Relaxed structures from a DFT study of these cases:
- Cl in place of one Pt atom 2.3 Å below the Pt(111) surface
- Cl in place of one Pt atom 4.6 Å below the Pt(111) surface

They can include metastable forms, forms that only their symmetry keeps from distorting, and reference structures, such as a clean host or a free molecule. Many lattices were held, and may come from another functional. Learned potentials proposed many of the starting structures, and made any amorphous part.

A slab (1 Cl and 41 Pt atoms), relaxed in rev-vdW-DF2 with the first 14 atoms held:
42
Lattice="7.3901 0 0 -3.695 6.4 0 0 0 24.9" pbc="T T F"
Pt 4.223 0.61 5.5
Pt -0.528 1.524 5.5
Pt 2.111 2.438 5.5
Pt 4.751 3.352 5.5
Pt 0 4.267 5.5
Pt 2.639 5.181 5.5
Pt -2.112 6.095 5.5
Pt 5.807 0.305 7.781
Pt 1.056 1.219 7.781
Pt 3.695 2.133 7.781
Pt -1.056 3.048 7.781
Pt 1.584 3.962 7.781
Pt 4.223 4.876 7.781
Pt -0.528 5.79 7.781
Pt 2.646 0.903 10.05
Pt 3.692 6.397 10.049
Pt 5.274 1.82 10.054
Pt 0.53 2.741 10.053
Pt 3.17 3.655 10.052
Pt -1.577 4.564 10.058
Pt 1.06 5.483 10.063
Pt -0.519 1.51 12.328
Pt 2.117 2.431 12.311
Pt 4.764 3.337 12.319
Pt 2.634 5.169 12.335
Pt -2.104 6.092 12.312
Pt 4.231 0.59 12.356
Pt 0.001 4.252 12.353
Pt 4.233 4.875 14.55
Pt 1.101 1.213 14.599
Pt 3.7 2.125 14.586
Pt -1.064 2.998 14.617
Pt 1.558 3.996 14.637
Pt 5.793 0.262 14.658
Pt -0.489 5.778 14.655
Pt 3.141 3.699 16.809
Pt -1.593 4.589 16.825
Pt 3.694 6.36 16.832
Pt 2.55 0.942 16.88
Pt 5.378 1.878 16.889
Pt 0.528 2.816 16.856
Cl 4.184 0.762 18.589

A slab (1 Cl and 41 Pt atoms), relaxed in rev-vdW-DF2 with the first 14 atoms held:
42
Lattice="7.3901 0 0 -3.695 6.4 0 0 0 24.9" pbc="T T F"
Pt 4.223 0.61 5.5
Pt -0.528 1.524 5.5
Pt 2.111 2.438 5.5
Pt 4.751 3.352 5.5
Pt 0 4.267 5.5
Pt 2.639 5.181 5.5
Pt -2.112 6.095 5.5
Pt 5.807 0.305 7.781
Pt 1.056 1.219 7.781
Pt 3.695 2.133 7.781
Pt -1.056 3.048 7.781
Pt 1.584 3.962 7.781
Pt 4.223 4.876 7.781
Pt -0.528 5.79 7.781
Pt 7.378 0.003 10.043
Pt 5.286 1.816 10.047
Pt -1.576 4.555 10.042
Pt 2.645 0.924 10.056
Pt 0.535 2.743 10.072
Pt 3.17 3.665 10.056
Pt 1.04 5.486 10.056
Pt 4.249 0.637 12.347
Pt 2.147 2.469 12.342
Pt 4.768 3.365 12.314
Pt 2.649 5.201 12.332
Pt -2.083 6.12 12.254
Pt -0.505 1.536 12.35
Pt 0.022 4.282 12.359
Cl -2.768 5.287 14.514
Pt 5.834 0.35 14.646
Pt 1.121 1.361 14.638
Pt 3.752 2.241 14.613
Pt -1.033 3.073 14.621
Pt 1.677 4.014 14.632
Pt -0.376 5.828 14.652
Pt 2.716 0.98 16.915
Pt 5.349 1.947 16.926
Pt 3.266 3.752 16.905
Pt 0.076 0.114 16.98
Pt 0.611 2.851 16.96
Pt -1.475 4.643 16.999
Pt 1.195 5.559 16.968

A slab (1 Cl and 41 Pt atoms), relaxed in rev-vdW-DF2 with the first 14 atoms held:
42
Lattice="7.3901 0 0 -3.695 6.4 0 0 0 24.9" pbc="T T F"
Pt 4.223 0.61 5.5
Pt -0.528 1.524 5.5
Pt 2.111 2.438 5.5
Pt 4.751 3.352 5.5
Pt 0 4.267 5.5
Pt 2.639 5.181 5.5
Pt -2.112 6.095 5.5
Pt 5.807 0.305 7.781
Pt 1.056 1.219 7.781
Pt 3.695 2.133 7.781
Pt -1.056 3.048 7.781
Pt 1.584 3.962 7.781
Pt 4.223 4.876 7.781
Pt -0.528 5.79 7.781
Pt 2.643 0.922 10.044
Pt 5.284 1.822 10.043
Pt 1.049 5.485 10.043
Pt 0.529 2.743 10.055
Pt 3.169 3.662 10.069
Pt -1.587 4.57 10.069
Pt -3.69 6.397 10.068
Pt 4.225 0.61 12.302
Pt -0.527 1.521 12.318
Pt 2.118 2.439 12.321
Pt 0 4.272 12.318
Pt 2.666 5.181 12.35
Pt 4.742 3.374 12.351
Pt -2.123 6.075 12.352
Pt 5.811 0.316 14.569
Pt 1.084 1.228 14.575
Pt 3.693 2.126 14.569
Pt -1.049 3.022 14.573
Pt 1.568 3.982 14.574
Pt -0.518 5.788 14.57
Cl 4.22 4.855 15.179
Pt -0.034 0.11 16.94
Pt 2.642 0.886 16.895
Pt 5.267 1.848 16.895
Pt 0.536 2.743 16.935
Pt -1.457 4.557 16.944
Pt 1.091 5.495 16.895
Pt 3.102 3.563 16.95

A slab (1 Cl and 41 Pt atoms), relaxed in rev-vdW-DF2 with the first 14 atoms held:
42
Lattice="7.3901 0 0 -3.695 6.4 0 0 0 24.9" pbc="T T F"
Pt 4.223 0.61 5.5
Pt -0.528 1.524 5.5
Pt 2.111 2.438 5.5
Pt 4.751 3.352 5.5
Pt 0 4.267 5.5
Pt 2.639 5.181 5.5
Pt -2.112 6.095 5.5
Pt 5.807 0.305 7.781
Pt 1.056 1.219 7.781
Pt 3.695 2.133 7.781
Pt -1.056 3.048 7.781
Pt 1.584 3.962 7.781
Pt 4.223 4.876 7.781
Pt -0.528 5.79 7.781
Pt 2.66 0.941 10.044
Pt -1.583 4.572 10.046
Pt 1.035 5.499 10.048
Pt -0.005 0.01 10.069
Pt 5.274 1.862 10.088
Pt 0.511 2.743 10.073
Pt 3.16 3.661 10.05
Pt 4.243 0.634 12.335
Pt 2.105 2.402 12.336
Pt 0.006 4.216 12.346
Pt 2.579 5.205 12.314
Pt -2.049 6.139 12.314
Pt -0.572 1.536 12.358
Cl 4.602 3.814 12.607
Pt 5.817 0.247 14.622
Pt 1.069 1.149 14.633
Pt 1.617 3.884 14.631
Pt -0.512 5.708 14.626
Pt 3.7 2.032 14.651
Pt -1.014 2.963 14.672
Pt 4.235 4.82 14.771
Pt 1.103 5.337 16.931
Pt 2.667 0.748 16.96
Pt 5.317 1.685 16.956
Pt 0.581 2.588 16.979
Pt 3.195 3.477 16.998
Pt -1.516 4.408 17.004
Pt 3.732 6.248 16.97

A slab (1 Cl and 41 Pt atoms), relaxed in rev-vdW-DF2 with the first 14 atoms held:
42
Lattice="7.3901 0 0 -3.695 6.4 0 0 0 24.9" pbc="T T F"
Pt 4.223 0.61 5.5
Pt -0.528 1.524 5.5
Pt 2.111 2.438 5.5
Pt 4.751 3.352 5.5
Pt 0 4.267 5.5
Pt 2.639 5.181 5.5
Pt -2.112 6.095 5.5
Pt 5.807 0.305 7.781
Pt 1.056 1.219 7.781
Pt 3.695 2.133 7.781
Pt -1.056 3.048 7.781
Pt 1.584 3.962 7.781
Pt 4.223 4.876 7.781
Pt -0.528 5.79 7.781
Pt 5.303 1.765 10.019
Pt 3.101 3.668 10.019
Pt -1.54 4.624 10.02
Pt 2.648 0.945 10.082
Pt 0.498 2.734 10.082
Pt 1.056 5.485 10.086
Pt -3.672 6.377 10.082
Cl 4.753 3.354 11.869
Pt 4.216 0.608 12.373
Pt -0.527 1.498 12.37
Pt 2.093 2.451 12.37
Pt 0.01 4.258 12.374
Pt 2.645 5.191 12.374
Pt -2.085 6.106 12.37
Pt 5.811 0.311 14.632
Pt 3.703 2.146 14.593
Pt -1.068 3.047 14.593
Pt 1.589 3.957 14.631
Pt 4.233 4.864 14.594
Pt -0.532 5.79 14.632
Pt 1.057 1.219 14.654
Pt -0.01 0.019 16.948
Pt 2.629 0.897 16.947
Pt 5.277 1.838 16.901
Pt 0.549 2.744 16.947
Pt 3.175 3.654 16.902
Pt -1.589 4.566 16.902
Pt 1.057 5.486 16.925
